Relaxed structures from a DFT study of an O vacancy near the interface of amorphous HfO2 on amorphous InGaZnO4

They can include metastable forms and reference structures, such as a clean host or a free molecule. Learned potentials proposed many of the starting structures, and made any amorphous part.

A periodic cell (Ga20Hf40In20O159Zn20, charge +2), relaxed in r2SCAN:
259
Lattice="11 0 0 0 11 0 0 0 26.3517" pbc="T T T"
O 7.903 1.127 0.021
O 6.039 8.438 0.086
O 4.199 5.797 0.364
In 1.685 9.4 0.362
O 5.157 0.146 0.465
Ga 0.835 4.414 0.705
O 3.407 8.335 0.704
In 9.564 2.184 0.94
Zn 5.207 2.121 0.963
O 10.305 5.621 0.954
O 0.167 8.036 1.167
O 7.57 9.855 1.51
Zn 6.939 7.53 1.589
O 7.118 5.458 1.664
In 4.854 9.641 1.856
In 9.636 9.645 1.906
O 0.691 10.389 1.901
Zn 7.238 0.671 2.047
In 1.857 1.115 1.967
O 0.704 2.898 1.969
O 1.792 5.429 1.99
O 3.638 2.216 2.183
O 8.761 7.504 2.221
O 6.594 2.468 2.322
Ga 8.912 5.542 2.303
In 3.588 6.651 2.27
Ga 0.601 6.826 2.507
O 9.238 0.875 2.657
O 9.181 3.692 2.684
O 5.331 7.794 2.775
O 3.179 10.502 2.824
Zn 2.919 3.83 2.89
Zn 6.16 4.237 2.905
O 1.947 7.893 3.133
O 4.475 4.933 3.432
O 5.826 10.923 3.405
Ga 1.605 9.679 3.617
Zn 4.219 1.009 3.717
O 10.41 5.993 3.673
In 0.069 3.901 3.811
Zn 8.112 2.474 3.879
O 10.284 9.338 3.946
O 1.216 0.667 4.127
O 7.662 6.023 4.478
In 9.109 7.652 4.548
In 10.181 0.425 4.637
O 1.969 4.056 4.571
In 5.766 7.241 4.76
Ga 6.82 10.431 4.846
O 3.643 6.853 4.919
O 6.72 3.324 5.001
O 7.276 8.699 4.952
O 8.147 0.734 5.231
O 10.187 2.669 5.21
O 3.718 1.79 5.396
O 2.066 9.475 5.452
In 3.633 4.838 5.553
Ga 7.258 4.852 5.862
In 2.022 0.659 6.127
Zn 5.404 2.198 6.092
Ga 2.985 8.032 6.127
O 5.954 0.117 6.333
O 5.635 5.654 6.285
O 9.897 7.556 6.498
O 10.959 10.771 6.516
O 4.757 8.476 6.695
Zn 0.38 8.826 6.805
Ga 10.623 3.084 6.961
Ga 7.725 0.998 7.103
O 0.068 4.798 7.431
O 8.33 4.907 7.363
O 1.816 7.449 7.401
Ga 4.876 10.144 7.475
O 0.992 1.955 7.624
O 3.287 4.515 7.574
Ga 9.747 6.121 7.594
O 6.457 2.275 7.7
Zn 5.547 6.974 7.735
O 3.143 10.728 7.72
O 9.185 2.186 7.776
Zn 1.742 5.624 8.1
O 8.456 10.608 8.065
In 10.392 0.416 8.463
O 7.202 7.265 8.678
O 0.592 9.553 8.842
In 7.787 3.485 8.918
O 5.754 10.403 9.043
Zn 2.012 2.281 9.189
In 7.565 9.188 9.25
Ga 4.197 4.527 9.269
O 4.512 6.438 9.261
O 10.247 6.68 9.338
Ga 2.381 9.993 9.269
Zn 5.498 1.381 9.448
O 3.932 2.667 9.548
O 6.096 4.472 10.02
O 3.646 8.897 10.016
O 2.41 5.379 10.117
Ga 10.894 8.34 10.068
O 2.153 0.467 10.293
O 7.175 1.956 10.269
O 10.09 0.95 10.433
Ga 3.163 7.126 10.549
O 8.999 3.97 10.593
In 6.338 6.588 10.55
O 9.273 9.049 10.6
Ga 9.631 5.688 10.786
O 1.337 2.749 10.975
O 1.394 7.89 11.054
O 6.505 8.761 11.097
Ga 4.93 9.817 11.115
O 5.071 0.642 11.318
In 8.292 0.628 11.35
Zn 0.651 0.59 11.565
In 3.405 1.819 11.571
O 8.183 6.427 11.631
Zn 6.8 3.336 11.7
Ga 1.723 4.405 11.652
O 10.998 5.188 11.908
O 4.566 6.718 11.884
O 3.514 3.889 12.15
In 9.883 3.195 12.418
In 8.575 8.426 12.537
O 0.298 9.928 12.559
O 4.26 9.367 12.803
O 7.943 2.137 12.889
Ga 4.506 5.189 12.876
Ga 1.063 8.297 12.936
O 8.088 10.481 13.027
O 10.776 1.526 13.215
O 6.235 4.508 13.172
O 2.649 0.974 13.313
O 10.395 7.464 13.346
O 2.027 6.658 13.393
Zn 5.558 8.229 13.509
O 1.183 3.896 13.596
Zn 7.799 5.775 13.74
O 7.254 7.604 13.887
Zn 10.264 10.672 13.938
O 9.394 4.557 13.994
Hf 0.217 5.709 14.103
Zn 3.269 10.289 14.121
Hf 1.435 2.092 14.431
Hf 7.445 0.927 14.611
O 4.279 5.457 14.711
O 1.867 8.813 14.721
O 5.691 2.208 15.046
Hf 3.018 7.09 15.2
Hf 5.709 4.191 15.384
O 4.762 8.128 15.365
O 8.981 10.826 15.396
O 0.685 0.266 15.521
O 8.458 2.31 15.726
O 6.112 10.758 15.714
O 2.91 2.57 15.809
O 7.369 5.18 15.767
O 1.655 5.669 15.775
O 0.128 2.729 15.943
O 10.201 5.988 15.903
O 3.349 10.68 16.036
Hf 9.242 4.207 16.199
Hf 4.551 1.193 16.471
Hf 10.023 1.096 16.564
Hf 1.366 9.709 16.686
Hf 5.898 8.972 16.779
O 7.576 7.969 16.989
O 2.482 7.824 17.102
O 10.841 8.24 17.113
O 5.407 4.196 17.324
Hf 1.815 3.302 17.428
Hf 0.628 6.385 17.397
O 10.956 4.325 17.595
O 10.527 10.574 17.865
O 5.879 1.367 17.994
O 8.425 4.559 18.012
O 5.168 7.308 18.009
Hf 6.891 6.031 18.103
O 3.508 2.185 18.214
Hf 9.112 8.695 18.178
O 9.432 1.994 18.303
O 2.178 5.106 18.423
O 2.319 10.2 18.357
O 5.137 9.807 18.51
O 8.034 10.352 18.588
O 1.089 1.998 18.716
Hf 3.534 8.333 18.928
Hf 5.283 3.109 19.082
O 8.253 7.065 19.207
Hf 10.01 3.822 19.319
O 10.751 6.019 19.355
O 1.554 7.8 19.506
Hf 9.734 0.463 19.626
Hf 2.606 0.804 19.622
Hf 6.359 0.172 19.712
O 6.046 5.131 19.709
O 6.9 2.362 20.099
O 10.037 8.738 20.056
Hf 1.648 5.801 20.25
O 4.585 1.188 20.346
O 3.56 6.692 20.45
O 0.584 0.077 20.555
O 8.826 4.752 20.637
O 3.171 9.664 20.578
O 4.181 3.736 20.689
O 0.696 4.056 20.746
O 9.791 2.243 20.776
O 8.192 0.158 20.925
Hf 9.424 6.699 20.952
Hf 0.889 9.091 20.981
O 2.32 1.874 21.391
O 6.026 9.898 21.41
Hf 4.92 5.54 21.488
Hf 7.658 3.403 21.629
O 0.503 6.88 21.805
O 7.962 7.813 21.805
Hf 0.473 2.322 21.894
Hf 4.159 2.291 22.262
O 6.713 5.087 22.317
Hf 4.245 9.289 22.325
Hf 7.964 9.748 22.358
O 5.189 7.37 22.615
O 2.114 8.787 22.628
O 10.14 9.459 22.635
O 6.186 2.437 22.817
O 4.071 0.239 22.857
O 9.111 5.835 22.928
O 4.041 4.374 23.036
O 8.783 2.9 23.227
O 0.596 0.881 23.467
O 0.458 3.481 23.532
Hf 7.251 6.76 23.489
Hf 1.331 7.282 23.689
O 8.507 0.132 23.97
O 7.187 8.801 24.058
O 3.293 2.183 24.272
Hf 9.71 4.458 24.326
O 2.933 6.474 24.439
Hf 10.374 10.486 24.387
O 4.036 9.278 24.503
O 6.106 0.394 24.586
Hf 7.327 2.056 24.552
O 5.759 5.932 24.795
O 0.035 6.112 24.782
Hf 4.117 0.286 24.907
Hf 1.202 2.105 25.028
O 0.604 8.724 24.983
Hf 3.97 4.396 25.069
O 8.337 6.424 25.312
Hf 4.51 7.457 25.44
O 8.186 3.708 25.505
O 5.519 3.175 25.689
Hf 7.244 10.072 25.762
O 10.801 0.845 25.939
O 10.707 3.382 25.923
O 9.258 9.314 25.905
O 2.229 3.792 25.956
Hf 9.989 7.297 26.018
O 2.374 0.44 26.116
Zn 6.857 4.968 26.161

A periodic cell (Ga20Hf40In20O159Zn20), relaxed in r2SCAN:
259
Lattice="11 0 0 0 11 0 0 0 26.3517" pbc="T T T"
O 7.866 1.069 0.002
O 6.034 8.41 0.014
O 4.189 5.771 0.329
In 1.712 9.371 0.336
O 5.119 0.135 0.431
Ga 0.826 4.399 0.713
O 3.442 8.316 0.693
In 9.481 2.246 0.91
O 10.259 5.499 0.919
Zn 5.162 2.108 0.969
O 0.357 7.874 1.038
Zn 6.901 7.495 1.531
O 7.466 9.846 1.515
O 7.09 5.447 1.687
O 8.823 7.483 1.708
In 1.791 1.093 1.943
In 4.88 9.639 1.851
In 9.573 9.704 1.875
O 0.667 10.309 1.876
O 0.66 2.884 1.959
O 1.784 5.405 2.009
Zn 7.218 0.677 2.072
O 3.586 2.203 2.165
In 3.598 6.624 2.247
O 6.585 2.473 2.266
Ga 8.898 5.534 2.275
Ga 0.639 6.834 2.523
O 9.228 0.855 2.606
O 9.15 3.686 2.704
O 5.345 7.781 2.751
O 3.173 10.497 2.773
Zn 2.892 3.807 2.928
Zn 6.149 4.208 2.949
O 1.975 7.885 3.167
O 4.45 4.932 3.404
O 5.792 10.937 3.415
O 10.334 6.074 3.613
Ga 1.658 9.675 3.611
Zn 4.174 1.01 3.709
In 0.038 3.91 3.808
Zn 8.126 2.476 3.922
O 10.157 9.301 3.896
O 1.192 0.615 4.096
O 7.685 6.069 4.434
In 10.159 0.391 4.631
O 1.926 4.078 4.593
In 9.115 7.662 4.691
In 5.747 7.262 4.76
O 3.639 6.835 4.95
O 7.263 8.718 4.946
Ga 6.792 10.451 4.857
O 6.699 3.368 4.958
O 8.126 0.758 5.216
O 10.177 2.649 5.206
O 3.68 1.792 5.385
O 2.075 9.472 5.457
In 3.649 4.806 5.566
Ga 7.277 4.883 5.832
In 1.999 0.662 6.133
Zn 5.362 2.244 6.092
Ga 2.989 8.027 6.149
O 5.937 0.141 6.346
O 5.665 5.682 6.283
O 10.948 10.767 6.519
O 9.915 7.586 6.598
O 4.759 8.491 6.711
Zn 0.409 8.848 6.871
Ga 10.616 3.092 6.957
Ga 7.705 1.026 7.102
O 0.071 4.803 7.446
O 8.331 4.925 7.352
O 1.831 7.474 7.452
Ga 4.864 10.161 7.489
O 0.97 1.955 7.65
O 3.288 4.523 7.606
Ga 9.748 6.116 7.648
O 6.433 2.306 7.694
Zn 5.562 6.984 7.744
O 3.129 10.742 7.74
O 9.168 2.208 7.781
Zn 1.746 5.631 8.102
O 8.443 10.627 8.056
In 10.37 0.445 8.481
O 7.216 7.275 8.703
In 7.766 3.518 8.913
O 0.583 9.581 8.884
O 5.739 10.414 9.068
Zn 2.004 2.291 9.207
Ga 4.193 4.54 9.29
O 4.515 6.463 9.279
In 7.57 9.207 9.264
Ga 2.379 10.009 9.288
Zn 5.486 1.397 9.444
O 10.263 6.68 9.383
O 3.92 2.67 9.579
O 3.642 8.912 10.043
O 6.074 4.488 10.058
Ga 10.895 8.348 10.097
O 2.421 5.386 10.156
O 2.16 0.473 10.335
O 7.155 1.986 10.265
O 10.049 0.974 10.471
O 8.987 3.981 10.604
In 6.337 6.6 10.561
Ga 3.163 7.14 10.563
O 9.271 9.049 10.633
Ga 9.628 5.691 10.816
O 1.317 2.75 11.004
O 1.397 7.899 11.086
O 6.506 8.768 11.129
Ga 4.934 9.835 11.122
In 8.216 0.598 11.335
O 5.103 0.656 11.355
Zn 0.626 0.599 11.566
In 3.414 1.814 11.59
Zn 6.773 3.333 11.706
Ga 1.723 4.404 11.671
O 8.176 6.421 11.668
O 10.995 5.184 11.937
O 4.567 6.731 11.921
O 3.51 3.88 12.183
In 9.856 3.166 12.395
In 8.557 8.423 12.558
O 0.314 9.949 12.593
O 4.252 9.38 12.81
O 7.911 2.123 12.899
Ga 4.502 5.189 12.885
Ga 1.056 8.307 12.956
O 8.117 10.485 13.068
O 6.228 4.502 13.199
O 2.666 0.991 13.35
O 10.768 1.536 13.253
O 2.018 6.665 13.422
O 10.391 7.47 13.37
Zn 5.535 8.202 13.487
O 1.2 3.909 13.625
Zn 7.796 5.773 13.734
O 7.235 7.6 13.911
Zn 10.211 10.685 13.922
O 9.388 4.542 14.003
Hf 0.208 5.704 14.108
Zn 3.268 10.291 14.132
Hf 1.426 2.1 14.438
Hf 7.44 0.933 14.625
O 4.268 5.455 14.728
O 1.861 8.818 14.746
O 5.683 2.21 15.059
Hf 3.006 7.083 15.216
Hf 5.703 4.194 15.385
O 4.744 8.129 15.362
O 8.973 10.835 15.431
O 0.684 0.279 15.552
O 8.452 2.317 15.742
O 6.101 10.765 15.722
O 2.901 2.575 15.83
O 7.357 5.191 15.782
O 1.645 5.661 15.798
O 10.189 5.995 15.91
O 0.123 2.742 15.959
O 3.353 10.677 16.05
Hf 9.233 4.213 16.199
Hf 4.534 1.204 16.481
Hf 10.023 1.104 16.582
Hf 1.353 9.712 16.688
Hf 5.873 8.98 16.773
O 7.556 7.989 16.985
O 2.466 7.822 17.118
O 10.825 8.249 17.117
O 5.392 4.192 17.326
Hf 1.8 3.313 17.439
Hf 0.61 6.391 17.407
O 10.938 4.333 17.607
O 10.505 10.578 17.884
O 5.863 1.37 18.003
O 8.407 4.558 18.012
O 5.149 7.314 18.005
Hf 6.875 6.038 18.094
O 3.493 2.193 18.23
Hf 9.093 8.708 18.178
O 9.416 1.996 18.326
O 2.159 5.119 18.438
O 2.307 10.207 18.354
O 5.124 9.809 18.517
O 8.015 10.362 18.603
O 1.069 1.997 18.712
Hf 3.515 8.346 18.932
Hf 5.274 3.115 19.087
O 8.238 7.069 19.191
Hf 9.984 3.826 19.323
O 10.73 6.033 19.357
O 1.532 7.814 19.517
Hf 9.716 0.466 19.645
Hf 2.586 0.804 19.632
Hf 6.34 0.173 19.727
O 6.019 5.148 19.696
O 6.886 2.368 20.108
O 10.007 8.75 20.054
Hf 1.626 5.825 20.262
O 4.569 1.192 20.352
O 3.548 6.709 20.448
O 0.57 0.08 20.55
O 8.787 4.751 20.621
O 3.155 9.689 20.572
O 4.166 3.743 20.685
O 0.672 4.072 20.728
O 9.757 2.259 20.812
O 8.17 0.168 20.937
Hf 9.406 6.691 20.954
Hf 0.854 9.099 21
O 2.299 1.894 21.386
O 6.009 9.892 21.414
Hf 4.901 5.544 21.483
Hf 7.658 3.391 21.651
O 0.469 6.884 21.809
O 7.936 7.802 21.785
Hf 0.458 2.364 21.909
Hf 4.144 2.292 22.259
O 6.693 5.077 22.301
Hf 4.212 9.284 22.324
Hf 7.964 9.737 22.358
O 5.167 7.365 22.634
O 2.108 8.75 22.601
O 10.137 9.466 22.612
O 4.032 0.236 22.844
O 6.165 2.43 22.812
O 9.107 5.824 22.893
O 4.018 4.382 23.023
O 8.726 2.951 23.302
O 0.572 0.897 23.45
O 0.445 3.517 23.524
Hf 7.249 6.734 23.477
Hf 1.263 7.292 23.725
O 8.489 0.118 23.954
O 7.233 8.766 24.056
O 3.285 2.191 24.258
Hf 9.659 4.517 24.419
O 2.884 6.477 24.432
Hf 10.367 10.501 24.395
O 4.009 9.275 24.488
O 6.082 0.37 24.55
Hf 7.284 2.05 24.583
O 5.752 5.902 24.781
O 10.976 6.151 24.823
Hf 4.088 0.283 24.897
O 0.62 8.816 24.936
Hf 1.176 2.112 25.019
Hf 3.95 4.38 25.058
O 8.337 6.258 25.247
Hf 4.492 7.438 25.405
O 5.509 3.147 25.662
O 8.198 3.624 25.654
Hf 7.212 10.069 25.752
O 10.769 0.852 25.924
O 10.717 3.363 25.889
O 9.246 9.333 25.932
O 2.221 3.783 25.955
O 2.345 0.446 26.09
Hf 9.874 7.295 26.149
Zn 6.821 4.924 26.186

A periodic cell (Ga20Hf40In20O159Zn20, charge +2), relaxed in r2SCAN:
259
Lattice="11 0 0 0 11 0 0 0 26.3517" pbc="T T T"
O 7.856 1.067 0.028
O 6.009 8.425 0.05
In 1.699 9.386 0.339
O 4.191 5.782 0.356
O 5.132 0.141 0.454
Ga 0.853 4.403 0.719
O 3.418 8.319 0.707
In 9.483 2.229 0.888
Zn 5.182 2.106 0.971
O 10.323 5.539 0.964
O 0.272 7.968 1.101
Zn 6.89 7.464 1.517
O 7.5 9.829 1.531
O 7.085 5.413 1.694
O 8.799 7.447 1.745
In 4.883 9.623 1.841
In 1.828 1.102 1.935
In 9.602 9.682 1.861
O 0.689 10.341 1.911
O 0.724 2.907 1.994
O 1.793 5.422 2.027
Zn 7.222 0.656 2.053
O 3.615 2.209 2.188
O 6.583 2.451 2.321
Ga 8.901 5.524 2.257
In 3.584 6.634 2.252
Ga 0.61 6.834 2.508
O 9.234 0.873 2.619
O 9.167 3.685 2.697
O 5.342 7.765 2.76
O 3.197 10.501 2.791
Zn 2.876 3.805 2.92
Zn 6.126 4.202 2.938
O 1.95 7.882 3.174
O 4.443 4.913 3.45
O 5.808 10.915 3.418
O 10.332 6.061 3.636
Ga 1.677 9.68 3.599
Zn 4.207 1.009 3.707
In 0.04 3.916 3.802
Zn 8.105 2.462 3.878
O 10.128 9.309 3.902
O 1.21 0.633 4.114
O 7.672 6.062 4.472
In 10.171 0.402 4.609
O 1.923 4.077 4.603
In 9.107 7.651 4.664
In 5.753 7.25 4.757
Ga 6.814 10.436 4.849
O 3.646 6.86 4.932
O 6.714 3.347 4.985
O 7.261 8.7 4.965
O 8.143 0.743 5.22
O 10.189 2.661 5.204
O 3.707 1.797 5.387
O 2.081 9.482 5.45
In 3.617 4.846 5.554
Ga 7.26 4.869 5.853
In 2.012 0.658 6.121
Zn 5.391 2.208 6.09
Ga 2.99 8.04 6.138
O 5.951 0.129 6.335
O 5.642 5.668 6.281
O 10.948 10.758 6.5
O 9.909 7.564 6.573
O 4.759 8.487 6.706
Zn 0.4 8.833 6.846
Ga 10.624 3.081 6.953
Ga 7.718 1.008 7.098
O 8.328 4.913 7.359
O 1.822 7.453 7.41
O 0.066 4.791 7.45
Ga 4.872 10.157 7.48
O 0.985 1.945 7.623
O 3.289 4.521 7.576
Ga 9.748 6.108 7.64
O 6.453 2.291 7.691
Zn 5.55 6.979 7.739
O 3.135 10.736 7.723
O 9.18 2.191 7.772
Zn 1.742 5.625 8.111
O 8.448 10.609 8.05
In 10.381 0.417 8.454
O 7.203 7.271 8.685
In 7.782 3.49 8.919
O 0.589 9.561 8.852
O 5.752 10.419 9.046
Zn 2.005 2.281 9.191
Ga 4.196 4.534 9.273
O 4.508 6.446 9.262
In 7.559 9.199 9.254
Ga 2.38 10.003 9.278
O 10.25 6.682 9.367
Zn 5.489 1.392 9.455
O 3.925 2.674 9.55
O 6.092 4.479 10.02
O 3.646 8.905 10.018
O 2.403 5.389 10.12
Ga 10.889 8.352 10.088
O 2.148 0.474 10.302
O 7.169 1.962 10.268
O 10.082 0.947 10.425
O 8.986 3.978 10.602
In 6.33 6.597 10.557
Ga 3.158 7.136 10.553
O 9.263 9.056 10.605
Ga 9.619 5.695 10.809
O 1.331 2.757 10.974
O 1.394 7.904 11.064
O 6.497 8.771 11.098
Ga 4.924 9.828 11.124
O 5.062 0.653 11.324
In 8.289 0.638 11.356
Zn 0.639 0.598 11.568
In 3.394 1.829 11.58
O 8.169 6.437 11.643
Zn 6.794 3.347 11.703
Ga 1.714 4.411 11.655
O 10.99 5.191 11.919
O 4.556 6.727 11.887
O 3.503 3.9 12.152
In 9.87 3.205 12.434
In 8.566 8.438 12.548
O 0.279 9.933 12.562
O 4.25 9.379 12.809
O 7.932 2.147 12.892
Ga 4.494 5.2 12.882
Ga 1.054 8.307 12.948
O 8.075 10.491 13.031
O 10.767 1.532 13.214
O 6.223 4.517 13.173
O 2.636 0.984 13.321
O 10.385 7.468 13.348
O 2.017 6.665 13.403
Zn 5.547 8.242 13.521
O 1.173 3.901 13.605
Zn 7.783 5.787 13.751
O 7.243 7.617 13.894
Zn 10.255 10.684 13.948
O 9.381 4.568 14
Hf 0.209 5.715 14.113
Zn 3.261 10.299 14.131
Hf 1.422 2.098 14.445
Hf 7.43 0.935 14.619
O 4.267 5.468 14.716
O 1.855 8.824 14.726
O 5.674 2.215 15.05
Hf 3.005 7.098 15.21
Hf 5.694 4.198 15.389
O 4.745 8.141 15.37
O 8.967 10.838 15.403
O 0.667 0.275 15.529
O 8.439 2.32 15.736
O 6.098 10.769 15.722
O 2.893 2.581 15.82
O 7.353 5.19 15.768
O 1.642 5.676 15.786
O 0.108 2.738 15.948
O 10.188 5.998 15.908
O 3.337 10.692 16.042
Hf 9.227 4.217 16.205
Hf 4.535 1.206 16.482
Hf 10.005 1.107 16.578
Hf 1.347 9.717 16.695
Hf 5.879 8.984 16.789
O 7.557 7.984 16.992
O 2.463 7.835 17.109
O 10.823 8.251 17.119
O 5.387 4.195 17.325
Hf 1.799 3.316 17.442
Hf 0.61 6.395 17.408
O 10.938 4.334 17.603
O 10.506 10.584 17.876
O 5.861 1.373 18.006
O 8.404 4.568 18.012
O 5.147 7.32 18.01
Hf 6.872 6.045 18.109
O 3.49 2.195 18.226
Hf 9.093 8.707 18.186
O 9.412 2.001 18.322
O 2.159 5.121 18.436
O 2.302 10.213 18.358
O 5.119 9.815 18.524
O 8.013 10.363 18.6
O 1.067 2.008 18.722
Hf 3.513 8.347 18.935
Hf 5.269 3.116 19.09
O 8.233 7.074 19.206
Hf 9.986 3.83 19.325
O 10.729 6.031 19.359
O 1.532 7.811 19.512
Hf 9.713 0.47 19.644
Hf 2.581 0.81 19.635
Hf 6.337 0.176 19.73
O 6.017 5.147 19.706
O 6.879 2.368 20.115
O 10.011 8.75 20.062
Hf 1.625 5.822 20.263
O 4.564 1.194 20.356
O 3.546 6.713 20.46
O 0.565 0.083 20.556
O 8.791 4.756 20.63
O 3.145 9.683 20.581
O 4.164 3.745 20.694
O 0.671 4.073 20.742
O 9.757 2.259 20.807
O 8.17 0.161 20.94
Hf 9.404 6.698 20.959
Hf 0.863 9.098 20.995
O 2.296 1.892 21.398
O 6.003 9.893 21.424
Hf 4.896 5.545 21.49
Hf 7.651 3.4 21.648
O 0.471 6.887 21.813
O 7.931 7.804 21.801
Hf 0.453 2.36 21.909
Hf 4.143 2.292 22.262
O 6.69 5.083 22.312
Hf 4.206 9.286 22.332
Hf 7.95 9.738 22.365
O 2.099 8.761 22.619
O 10.123 9.466 22.631
O 5.159 7.367 22.663
O 6.168 2.43 22.829
O 4.032 0.238 22.857
O 9.104 5.829 22.914
O 4.019 4.379 23.035
O 8.735 2.948 23.289
O 0.573 0.897 23.467
O 0.44 3.511 23.541
Hf 7.244 6.734 23.488
Hf 1.264 7.291 23.724
O 8.486 0.134 23.971
O 7.23 8.766 24.079
O 3.289 2.193 24.276
Hf 9.673 4.502 24.402
Hf 10.366 10.498 24.39
O 2.878 6.473 24.451
O 4 9.279 24.507
O 6.083 0.364 24.565
Hf 7.304 2.029 24.566
O 5.747 5.902 24.8
O 10.977 6.15 24.838
Hf 4.094 0.285 24.904
Hf 1.182 2.116 25.026
O 0.608 8.8 24.959
Hf 3.961 4.378 25.064
O 8.329 6.257 25.283
Hf 4.482 7.436 25.405
O 5.52 3.157 25.691
O 8.22 3.604 25.65
Hf 7.213 10.06 25.764
O 10.774 0.856 25.945
O 10.73 3.376 25.92
O 9.244 9.331 25.939
O 2.237 3.779 25.973
O 2.352 0.45 26.119
Hf 9.874 7.293 26.137
Zn 6.829 4.899 26.177
